Relaxed surfaces of Ni3Mg2Si (P4132)

Miller indices refer to the conventional cell with roughly a = 6.8 Å. A slab's termination, or an adsorbate's site, needn't be the most stable one. Unless it was free, the lattice is the bulk crystal's, which may come from another functional.

A (311) slab (40 Mg, 60 Ni and 20 Si atoms), relaxed in r2SCAN with the first 68 atoms held:
120
Lattice="9.5851 0 0 4.7926 15.8951 0 0 0 24.5378" pbc="T T F"
Si 7.204 15.212 6.149
Ni 4.906 7.164 6.261
Mg 2.402 3.388 6.604
Mg 4.845 11.526 6.574
Mg 7.412 3.567 6.726
Mg 9.325 11.51 6.664
Ni 3.697 0.939 6.94
Si 4.841 5.074 6.936
Si 6.029 9.016 6.923
Ni 11.931 12.891 6.946
Si 6.005 1.131 6.984
Ni 9.771 5.119 7.048
Mg 7.312 6.529 7.04
Mg 2.39 6.697 6.988
Ni 8.369 9.021 6.977
Ni 10.711 9.183 7.025
Ni 7.1 13.188 7.032
Mg 4.702 14.482 6.985
Ni 1.195 0.948 7.098
Ni 3.737 9.137 7.076
Ni 8.246 1.04 7.16
Mg 9.591 14.381 7.233
Ni 4.878 2.962 7.731
Ni 7.03 10.831 7.932
Si 11.969 10.84 7.855
Ni 9.671 2.894 8.056
Mg 9.608 7.276 8.622
Mg 11.985 15.048 8.687
Ni 3.526 4.72 8.842
Mg 4.64 7.244 8.803
Mg 7.329 15.212 8.847
Ni 5.993 4.828 8.937
Ni 7.102 8.555 8.939
Ni 13.268 12.552 8.864
Ni 4.953 0.746 8.997
Si 9.576 0.735 8.995
Si 10.809 4.699 8.979
Ni 8.432 4.817 9.004
Ni 11.917 8.783 9.03
Ni 10.778 12.517 9.008
Si 5.992 12.633 8.976
Ni 8.312 12.621 9.103
Mg 2.512 2.133 9.157
Mg 9.469 10.08 9.157
Mg 7.189 2.307 9.256
Mg 4.793 10.045 9.354
Ni 4.868 14.473 9.869
Ni 2.246 6.503 9.997
Si 7.189 6.503 9.997
Ni 9.66 14.427 10.125
Mg 4.793 2.96 10.64
Mg 7.189 10.698 10.739
Mg 9.469 2.925 10.838
Mg 12.097 10.873 10.838
Ni 8.312 0.384 10.891
Si 5.991 0.361 11.019
Ni 1.198 0.497 10.955
Ni 2.321 4.222 10.955
Ni 8.462 8.196 10.955
Si 10.783 8.309 11.019
Ni 4.943 12.283 11.019
Si 9.585 12.283 11.019
Ni 3.669 0.474 11.083
Ni 7.114 4.448 11.083
Ni 5.991 8.173 11.083
Ni 3.519 8.286 11.147
Mg 4.677 5.745 11.2
Mg 12.097 13.693 11.2
Mg 7.192 13.855 11.315
Mg 9.584 5.701 11.405
Ni 9.658 10.142 11.91
Si 2.393 2.174 12.032
Ni 7.045 2.167 12.026
Ni 4.862 10.102 12.166
Mg 4.799 14.53 12.677
Mg 2.382 6.36 12.784
Mg 7.308 6.515 12.867
Mg 9.479 14.468 12.871
Ni 3.646 3.869 13.033
Si 4.778 7.939 13.029
Ni 9.742 7.922 13.041
Si 5.975 11.925 13.044
Ni 8.326 11.937 12.953
Ni 10.784 12.07 13.005
Ni 11.927 15.775 12.999
Ni 2.313 0.097 13.096
Ni 1.204 3.86 13.111
Si 6.019 3.96 13.053
Ni 3.661 12.05 13.134
Mg 9.438 1.432 13.232
Ni 8.329 3.951 13.196
Mg 7.298 9.356 13.254
Mg 11.981 9.528 13.328
Mg 4.819 1.39 13.409
Ni 4.875 5.781 14.001
Ni 7.033 13.704 14.138
Si 11.968 13.713 14.213
Ni 9.674 5.738 14.336
Mg 9.543 10.157 14.825
Ni 3.486 7.619 14.892
Ni 6.046 7.698 14.861
Ni 7.042 11.385 14.932
Mg 2.523 2.133 14.986
Ni 4.987 3.529 14.983
Ni 8.395 7.676 15.005
Ni 10.709 15.389 15.005
Ni 13.33 15.428 14.952
Mg 7.186 1.963 15.052
Si 9.642 3.599 15.104
Si 10.752 7.583 15.113
Mg 4.733 10.04 15.085
Ni 11.91 11.575 15.065
Si 6.028 15.538 15.112
Ni 8.371 15.533 15.057
Mg 2.623 5.104 15.31
Mg 7.179 5.223 15.426
Mg 9.379 13.036 15.376
Mg 4.8 13.005 15.464
Ni 9.701 1.502 15.773
Ni 11.811 9.392 15.866

A (311) slab with H added as an adsorbate (1 H, 40 Mg, 60 Ni and 20 Si atoms), relaxed in r2SCAN with the first 68 atoms held:
121
Lattice="9.5851 0 0 4.7926 15.8951 0 0 0 24.5378" pbc="T T F"
Ni 11.809 9.395 6.17
Ni 9.698 1.504 6.263
Mg 7.181 5.228 6.609
Mg 4.796 13.006 6.573
Mg 2.624 5.106 6.727
Mg 9.374 13.037 6.666
Si 9.641 3.601 6.934
Si 10.754 7.585 6.923
Si 6.023 15.538 6.922
Mg 7.184 1.963 6.985
Mg 2.521 2.135 7.048
Ni 8.398 7.683 7.026
Mg 4.73 10.044 6.951
Ni 11.907 11.578 6.972
Ni 10.706 15.39 7.028
Ni 8.366 15.536 6.973
Ni 4.988 3.532 7.052
Ni 3.487 7.623 7.142
Ni 7.04 11.388 7.109
Ni 13.326 15.428 7.083
Ni 6.045 7.706 7.169
Mg 9.542 10.162 7.215
Ni 9.676 5.741 7.702
Si 11.963 13.714 7.824
Ni 7.028 13.705 7.902
Ni 4.876 5.785 8.031
Mg 4.816 1.394 8.624
Mg 11.981 9.529 8.708
Mg 9.436 1.431 8.804
Ni 8.329 3.958 8.842
Mg 7.299 9.362 8.782
Ni 2.308 0.096 8.938
Ni 1.204 3.862 8.928
Ni 3.657 12.046 8.904
Ni 3.647 3.87 9.003
Si 6.019 3.967 8.982
Si 4.779 7.939 9.005
Ni 9.744 7.923 8.995
Si 5.969 11.925 8.995
Ni 10.777 12.074 9.032
Ni 11.924 15.775 9.037
Ni 8.312 11.944 9.103
Mg 7.305 6.538 9.157
Mg 9.469 14.485 9.157
Mg 2.396 6.363 9.256
Mg 4.793 14.52 9.354
Ni 4.868 10.092 9.869
Si 2.396 2.168 9.997
Ni 7.039 2.168 9.997
Ni 9.66 10.138 10.125
Mg 9.585 5.71 10.64
Mg 7.189 13.867 10.739
Mg 4.677 5.745 10.838
Mg 12.097 13.693 10.838
Ni 3.519 8.286 10.891
Si 5.991 0.361 11.019
Ni 3.669 0.474 10.955
Ni 7.114 4.448 10.955
Ni 5.991 8.173 10.955
Si 10.783 8.309 11.019
Ni 4.943 12.283 11.019
Si 9.585 12.283 11.019
Ni 8.312 0.384 11.147
Ni 1.198 0.497 11.083
Ni 2.321 4.222 11.083
Ni 8.462 8.196 11.083
Mg 9.469 2.925 11.2
Mg 12.097 10.873 11.2
Mg 7.192 10.701 11.293
Mg 4.783 2.966 11.408
Ni 9.67 14.421 11.901
Ni 2.247 6.499 12.021
Si 7.186 6.502 12.015
Ni 4.865 14.462 12.143
Mg 4.797 10.033 12.658
Mg 7.179 2.315 12.767
Mg 2.526 2.144 12.895
Mg 9.48 10.095 12.859
Ni 8.31 12.61 12.948
Ni 4.954 0.741 13.039
Si 9.578 0.73 13.038
Ni 8.431 4.822 13.034
Ni 11.902 8.776 13.018
Ni 10.769 12.513 13.039
Si 10.809 4.702 13.051
Ni 5.995 4.829 13.099
Ni 7.116 8.552 13.098
Si 5.99 12.641 13.053
Ni 3.527 4.723 13.194
Mg 4.642 7.239 13.226
Ni 13.269 12.55 13.165
Mg 7.335 15.214 13.185
Mg 11.984 15.044 13.346
Mg 9.606 7.288 13.421
Ni 9.672 2.892 13.974
Ni 7.008 10.834 14.081
Si 11.981 10.837 14.156
Ni 4.879 2.962 14.303
Mg 9.592 14.372 14.804
Ni 1.194 0.944 14.936
Ni 8.246 1.038 14.868
Ni 3.744 9.133 14.938
Si 6.006 1.126 15.047
Ni 9.777 5.11 14.981
Mg 7.314 6.531 14.985
Mg 2.395 6.698 15.042
Ni 7.098 13.182 15.002
Mg 4.698 14.477 15.05
Ni 3.7 0.934 15.101
Si 4.843 5.072 15.101
Si 6.031 9.016 15.097
Ni 8.359 9.043 15.087
Ni 10.717 9.199 15.051
Ni 11.933 12.884 15.09
Mg 7.411 3.562 15.305
Mg 2.404 3.39 15.439
Mg 9.314 11.489 15.371
Mg 4.839 11.523 15.457
Ni 4.912 7.164 15.766
Si 7.203 15.206 15.884
H 9.529 9.442 16.161

A (311) slab with H added as an adsorbate (1 H, 40 Mg, 60 Ni and 20 Si atoms), relaxed in r2SCAN with the first 68 atoms held:
121
Lattice="9.5851 0 0 4.7926 15.8951 0 0 0 24.5378" pbc="T T F"
Si 7.204 15.212 6.149
Ni 4.906 7.164 6.261
Mg 2.402 3.388 6.604
Mg 4.845 11.526 6.574
Mg 7.412 3.567 6.726
Mg 9.325 11.51 6.664
Ni 3.697 0.939 6.94
Si 4.841 5.074 6.936
Si 6.029 9.016 6.923
Ni 11.931 12.891 6.946
Si 6.005 1.131 6.984
Ni 9.771 5.119 7.048
Mg 7.312 6.529 7.04
Mg 2.39 6.697 6.988
Ni 8.369 9.021 6.977
Ni 10.711 9.183 7.025
Ni 7.1 13.188 7.032
Mg 4.702 14.482 6.985
Ni 1.195 0.948 7.098
Ni 3.737 9.137 7.076
Ni 8.246 1.04 7.16
Mg 9.591 14.381 7.233
Ni 4.878 2.962 7.731
Ni 7.03 10.831 7.932
Si 11.969 10.84 7.855
Ni 9.671 2.894 8.056
Mg 9.608 7.276 8.622
Mg 11.985 15.048 8.687
Ni 3.526 4.72 8.842
Mg 4.64 7.244 8.803
Mg 7.329 15.212 8.847
Ni 5.993 4.828 8.937
Ni 7.102 8.555 8.939
Ni 13.268 12.552 8.864
Ni 4.953 0.746 8.997
Si 9.576 0.735 8.995
Si 10.809 4.699 8.979
Ni 8.432 4.817 9.004
Ni 11.917 8.783 9.03
Ni 10.778 12.517 9.008
Si 5.992 12.633 8.976
Ni 8.312 12.621 9.103
Mg 2.512 2.133 9.157
Mg 9.469 10.08 9.157
Mg 7.189 2.307 9.256
Mg 4.793 10.045 9.354
Ni 4.868 14.473 9.869
Ni 2.246 6.503 9.997
Si 7.189 6.503 9.997
Ni 9.66 14.427 10.125
Mg 4.793 2.96 10.64
Mg 7.189 10.698 10.739
Mg 9.469 2.925 10.838
Mg 12.097 10.873 10.838
Ni 8.312 0.384 10.891
Si 5.991 0.361 11.019
Ni 1.198 0.497 10.955
Ni 2.321 4.222 10.955
Ni 8.462 8.196 10.955
Si 10.783 8.309 11.019
Ni 4.943 12.283 11.019
Si 9.585 12.283 11.019
Ni 3.669 0.474 11.083
Ni 7.114 4.448 11.083
Ni 5.991 8.173 11.083
Ni 3.519 8.286 11.147
Mg 4.677 5.745 11.2
Mg 12.097 13.693 11.2
Mg 7.193 13.85 11.315
Mg 9.584 5.701 11.403
Ni 9.663 10.143 11.915
Si 2.394 2.172 12.031
Ni 7.046 2.163 12.029
Ni 4.865 10.097 12.172
Mg 4.798 14.53 12.672
Mg 2.382 6.356 12.781
Mg 7.312 6.515 12.869
Mg 9.482 14.475 12.86
Ni 3.647 3.867 13.035
Si 4.777 7.935 13.027
Ni 9.744 7.924 13.042
Si 5.972 11.931 13.036
Ni 8.339 11.938 12.972
Ni 10.784 12.078 13.011
Ni 11.927 15.767 12.994
Ni 2.312 0.094 13.094
Ni 1.203 3.854 13.11
Si 6.023 3.956 13.051
Ni 3.653 12.04 13.149
Mg 9.437 1.431 13.233
Ni 8.331 3.953 13.197
Mg 7.301 9.354 13.255
Mg 11.987 9.535 13.332
Mg 4.819 1.39 13.408
Ni 4.874 5.779 13.998
Ni 7.027 13.707 14.138
Si 11.973 13.709 14.209
Ni 9.684 5.735 14.338
Mg 9.551 10.158 14.814
Ni 3.482 7.616 14.885
Ni 6.042 7.696 14.864
Ni 7.033 11.388 14.927
Mg 2.523 2.133 14.982
Ni 4.993 3.534 14.982
Ni 8.398 7.683 15.01
Ni 10.713 15.388 15.004
Ni 13.329 15.427 14.955
Mg 7.187 1.964 15.051
Si 9.64 3.595 15.104
Si 10.756 7.578 15.107
Mg 4.723 10.039 15.082
Ni 11.889 11.597 15.122
Si 6.03 15.541 15.113
Ni 8.373 15.537 15.055
Mg 2.623 5.097 15.308
Mg 7.186 5.228 15.43
Mg 9.363 13.06 15.354
Mg 4.807 13.008 15.461
Ni 9.701 1.499 15.774
Ni 11.805 9.382 15.883
H 11.472 10.863 16.493

A (311) slab with H added as an adsorbate (1 H, 40 Mg, 60 Ni and 20 Si atoms), relaxed in r2SCAN with the first 68 atoms held:
121
Lattice="9.5851 0 0 4.7926 15.8951 0 0 0 24.5378" pbc="T T F"
Si 7.204 15.212 6.149
Ni 4.906 7.164 6.261
Mg 2.402 3.388 6.604
Mg 4.845 11.526 6.574
Mg 7.412 3.567 6.726
Mg 9.325 11.51 6.664
Ni 3.697 0.939 6.94
Si 4.841 5.074 6.936
Si 6.029 9.016 6.923
Ni 11.931 12.891 6.946
Si 6.005 1.131 6.984
Ni 9.771 5.119 7.048
Mg 7.312 6.529 7.04
Mg 2.39 6.697 6.988
Ni 8.369 9.021 6.977
Ni 10.711 9.183 7.025
Ni 7.1 13.188 7.032
Mg 4.702 14.482 6.985
Ni 1.195 0.948 7.098
Ni 3.737 9.137 7.076
Ni 8.246 1.04 7.16
Mg 9.591 14.381 7.233
Ni 4.878 2.962 7.731
Ni 7.03 10.831 7.932
Si 11.969 10.84 7.855
Ni 9.671 2.894 8.056
Mg 9.608 7.276 8.622
Mg 11.985 15.048 8.687
Ni 3.526 4.72 8.842
Mg 4.64 7.244 8.803
Mg 7.329 15.212 8.847
Ni 5.993 4.828 8.937
Ni 7.102 8.555 8.939
Ni 13.268 12.552 8.864
Ni 4.953 0.746 8.997
Si 9.576 0.735 8.995
Si 10.809 4.699 8.979
Ni 8.432 4.817 9.004
Ni 11.917 8.783 9.03
Ni 10.778 12.517 9.008
Si 5.992 12.633 8.976
Ni 8.312 12.621 9.103
Mg 2.512 2.133 9.157
Mg 9.469 10.08 9.157
Mg 7.189 2.307 9.256
Mg 4.793 10.045 9.354
Ni 4.868 14.473 9.869
Ni 2.246 6.503 9.997
Si 7.189 6.503 9.997
Ni 9.66 14.427 10.125
Mg 4.793 2.96 10.64
Mg 7.189 10.698 10.739
Mg 9.469 2.925 10.838
Mg 12.097 10.873 10.838
Ni 8.312 0.384 10.891
Si 5.991 0.361 11.019
Ni 1.198 0.497 10.955
Ni 2.321 4.222 10.955
Ni 8.462 8.196 10.955
Si 10.783 8.309 11.019
Ni 4.943 12.283 11.019
Si 9.585 12.283 11.019
Ni 3.669 0.474 11.083
Ni 7.114 4.448 11.083
Ni 5.991 8.173 11.083
Ni 3.519 8.286 11.147
Mg 4.677 5.745 11.2
Mg 12.097 13.693 11.2
Mg 7.19 13.854 11.315
Mg 9.581 5.695 11.405
Ni 9.658 10.14 11.91
Si 2.398 2.178 12.034
Ni 7.041 2.168 12.037
Ni 4.864 10.099 12.164
Mg 4.795 14.534 12.674
Mg 2.375 6.349 12.779
Mg 7.308 6.506 12.879
Mg 9.482 14.465 12.864
Si 6.015 3.976 13.031
Si 4.772 7.944 13.026
Ni 9.738 7.92 13.044
Si 5.972 11.925 13.039
Ni 8.325 11.936 12.955
Ni 10.781 12.067 13.008
Ni 11.924 15.777 13.005
Ni 2.306 0.092 13.092
Ni 3.671 3.839 13.084
Ni 1.207 3.862 13.111
Ni 3.66 12.043 13.136
Mg 9.423 1.439 13.24
Ni 8.315 3.952 13.213
Mg 7.296 9.349 13.253
Mg 11.976 9.526 13.329
Mg 4.823 1.39 13.411
Ni 4.858 5.805 13.96
Ni 7.027 13.698 14.139
Si 11.976 13.707 14.203
Ni 9.65 5.734 14.348
Mg 9.534 10.148 14.823
Ni 3.474 7.619 14.889
Ni 6.035 7.693 14.865
Ni 7.032 11.382 14.927
Mg 2.533 2.133 14.977
Ni 5.069 3.552 15.031
Ni 8.381 7.667 15.013
Ni 10.707 15.366 15.006
Ni 13.318 15.432 14.963
Ni 8.372 15.517 15.045
Mg 7.174 1.97 15.114
Si 9.646 3.588 15.096
Si 10.742 7.576 15.117
Mg 4.726 10.039 15.09
Ni 11.906 11.57 15.065
Si 6.027 15.534 15.112
Mg 2.635 5.095 15.299
Mg 9.378 13.024 15.369
Mg 7.123 5.195 15.458
Mg 4.799 13.005 15.466
Ni 9.711 1.495 15.771
Ni 11.798 9.386 15.868
H 6.137 3.451 16.177

A (111) slab (24 Mg, 36 Ni and 12 Si atoms), relaxed in r2SCAN with the first 33 atoms held:
72
Lattice="9.5851 0 0 4.7926 8.3009 0 0 0 25.8699" pbc="T T F"
Mg 0 0 6.03
Ni 9.829 2.658 6.396
Si 4.793 2.767 6.39
Ni 6.972 6.761 6.396
Ni 11.954 7.183 6.396
Mg 2.569 1.174 6.711
Mg 7.284 1.637 6.711
Mg 4.525 5.489 6.711
Mg 9.585 5.534 6.661
Ni 4.888 1.315 8.101
Ni 3.488 3.41 8.101
Ni 6.002 3.576 8.101
Si 10.814 3.469 8.22
Ni 8.485 3.604 8.194
Si 7.183 5.502 8.22
Ni 11.807 5.546 8.194
Ni 8.464 7.452 8.194
Si 10.759 7.63 8.22
Ni 9.656 1.433 8.378
Ni 5.999 7.523 8.378
Ni 13.101 7.645 8.378
Mg 2.512 1.317 9.634
Mg 7.189 1.517 9.634
Mg 4.677 5.467 9.634
Mg 9.585 5.534 9.823
Si 0 0 10.17
Ni 4.943 0 10.17
Ni 2.321 4.021 10.17
Ni 7.114 4.28 10.17
Mg 4.793 2.767 10.517
Mg 9.469 2.834 10.707
Mg 11.981 6.784 10.707
Mg 7.305 6.984 10.707
Ni 8.311 0.649 12.01
Ni 1.2 0.779 12.01
Ni 4.867 6.873 12.01
Si 5.99 0.694 12.114
Ni 3.668 0.817 12.112
Si 2.398 2.766 12.114
Ni 7.044 2.768 12.112
Ni 3.666 4.716 12.112
Si 5.989 4.841 12.114
Ni 10.777 4.766 12.254
Ni 8.324 4.886 12.254
Ni 9.655 6.95 12.254
Mg 9.481 2.691 13.542
Mg 12.099 6.865 13.542
Mg 7.175 7.046 13.542
Mg 4.793 2.767 13.705
Ni 7.114 1.266 14.076
Ni 2.332 1.507 14.076
Ni 4.932 5.527 14.076
Si 9.585 5.534 14.118
Mg 0 0 14.473
Mg 4.672 0.065 14.575
Mg 7.193 4.013 14.575
Mg 2.513 4.222 14.575
Ni 9.693 4.073 15.903
Ni 8.266 6.171 15.903
Ni 10.796 6.358 15.903
Ni 8.509 1.918 15.974
Ni 13.255 6.41 15.974
Ni 6.992 8.274 15.974
Si 7.167 0.011 16.057
Ni 5.933 1.971 16.098
Si 1.219 2.089 16.057
Ni 3.533 2.177 16.098
Ni 4.911 4.153 16.098
Si 5.992 6.201 16.057
Mg 7.359 3.922 17.303
Mg 12.094 4.412 17.303
Mg 9.302 8.268 17.303

A (111) slab with H added as an adsorbate (1 H, 24 Mg, 36 Ni and 12 Si atoms), relaxed in r2SCAN with the first 33 atoms held:
73
Lattice="9.5851 0 0 4.7926 8.3009 0 0 0 25.8699" pbc="T T F"
Mg 0 0 6.03
Ni 9.829 2.658 6.396
Si 4.793 2.767 6.39
Ni 6.972 6.761 6.396
Ni 11.954 7.183 6.396
Mg 2.569 1.174 6.711
Mg 7.284 1.637 6.711
Mg 4.525 5.489 6.711
Mg 9.585 5.534 6.661
Ni 4.888 1.315 8.101
Ni 3.488 3.41 8.101
Ni 6.002 3.576 8.101
Si 10.814 3.469 8.22
Ni 8.485 3.604 8.194
Si 7.183 5.502 8.22
Ni 11.807 5.546 8.194
Ni 8.464 7.452 8.194
Si 10.759 7.63 8.22
Ni 9.656 1.433 8.378
Ni 5.999 7.523 8.378
Ni 13.101 7.645 8.378
Mg 2.512 1.317 9.634
Mg 7.189 1.517 9.634
Mg 4.677 5.467 9.634
Mg 9.585 5.534 9.823
Si 0 0 10.17
Ni 4.943 0 10.17
Ni 2.321 4.021 10.17
Ni 7.114 4.28 10.17
Mg 4.793 2.767 10.517
Mg 9.469 2.834 10.707
Mg 11.981 6.784 10.707
Mg 7.305 6.984 10.707
Ni 8.31 0.651 12.012
Ni 1.201 0.778 12.012
Ni 4.866 6.871 12.012
Si 5.988 0.696 12.115
Ni 3.666 0.819 12.109
Si 2.401 2.767 12.115
Ni 7.042 2.766 12.109
Ni 3.669 4.716 12.109
Si 5.988 4.838 12.115
Ni 10.778 4.767 12.243
Ni 8.324 4.884 12.243
Ni 9.653 6.951 12.243
Mg 9.482 2.692 13.536
Mg 12.097 6.866 13.536
Mg 7.175 7.044 13.536
Mg 4.792 2.767 13.708
Ni 7.106 1.27 14.08
Ni 2.339 1.511 14.08
Ni 4.931 5.519 14.08
Si 9.585 5.534 14.102
Mg 0 0 14.469
Mg 4.669 0.07 14.567
Mg 7.189 4.009 14.566
Mg 2.518 4.222 14.566
Ni 9.697 4.073 15.881
Ni 8.263 6.167 15.881
Ni 10.794 6.362 15.881
Ni 8.512 1.913 15.977
Ni 13.257 6.416 15.977
Ni 6.985 8.273 15.977
Si 7.166 0.009 16.054
Ni 5.961 1.964 16.134
Si 1.216 2.09 16.054
Ni 3.513 2.156 16.134
Ni 4.903 4.18 16.134
Si 5.994 6.202 16.054
H 4.792 2.767 17.043
Mg 7.446 3.962 17.282
Mg 12.015 4.467 17.283
Mg 9.293 8.172 17.283

A (111) slab with H added as an adsorbate (1 H, 24 Mg, 36 Ni and 12 Si atoms), relaxed in r2SCAN with the first 39 atoms held:
73
Lattice="9.5851 0 0 4.7926 8.3009 0 0 0 25.8699" pbc="T T F"
Mg 7.359 3.927 6.06
Mg 12.09 4.41 6.06
Mg 9.306 8.265 6.06
Si 7.17 0.008 7.31
Ni 5.934 1.968 7.261
Si 1.215 2.087 7.31
Ni 3.529 2.178 7.261
Ni 4.914 4.155 7.261
Si 5.993 6.205 7.31
Ni 8.505 1.923 7.39
Ni 13.252 6.405 7.39
Ni 6.998 8.274 7.39
Ni 9.692 4.077 7.465
Ni 8.269 6.17 7.465
Ni 10.794 6.356 7.465
Mg 4.677 0.064 8.788
Mg 7.191 4.018 8.788
Mg 2.51 4.219 8.788
Mg 0 0 8.894
Ni 7.115 1.261 9.287
Ni 2.327 1.509 9.287
Ni 4.936 5.531 9.287
Si 9.585 5.534 9.26
Mg 4.793 2.767 9.634
Mg 9.469 2.7 9.823
Mg 12.097 6.85 9.823
Mg 7.189 7.051 9.823
Ni 10.783 4.756 11.121
Ni 8.312 4.886 11.121
Ni 9.66 6.961 11.121
Si 5.991 0.692 11.243
Ni 3.669 0.822 11.243
Si 2.396 2.767 11.243
Ni 7.039 2.767 11.243
Ni 3.669 4.712 11.243
Si 5.991 4.842 11.243
Ni 8.312 0.648 11.366
Ni 1.198 0.778 11.366
Ni 4.868 6.874 11.366
Mg 11.984 6.772 12.648
Mg 9.456 2.829 12.654
Mg 7.303 6.992 12.656
Mg 4.789 2.764 12.871
Si 0.014 0.01 13.177
Ni 11.878 4.04 13.187
Ni 7.129 4.291 13.191
Ni 9.743 8.276 13.182
Mg 9.58 5.532 13.529
Mg 2.519 1.311 13.768
Mg 7.189 1.527 13.779
Mg 4.665 5.454 13.76
Ni 13.109 7.632 14.931
Ni 9.642 1.423 15.009
Ni 5.985 7.524 14.996
Si 10.801 3.486 15.109
Si 7.183 5.498 15.136
Si 10.763 7.628 15.13
Ni 8.477 3.592 15.198
Ni 11.797 5.57 15.208
Ni 8.465 7.439 15.165
Ni 4.885 1.305 15.274
Ni 3.466 3.411 15.276
Ni 6 3.57 15.279
Mg 2.578 1.134 16.686
Mg 7.265 1.639 16.712
Mg 4.491 5.483 16.674
Mg 9.577 5.545 16.704
Ni 9.896 2.687 16.961
Si 4.768 2.769 16.978
Ni 6.941 6.741 16.962
Ni 11.999 7.275 16.983
Mg 9.574 0 17.357
H 7.603 0.057 18.048
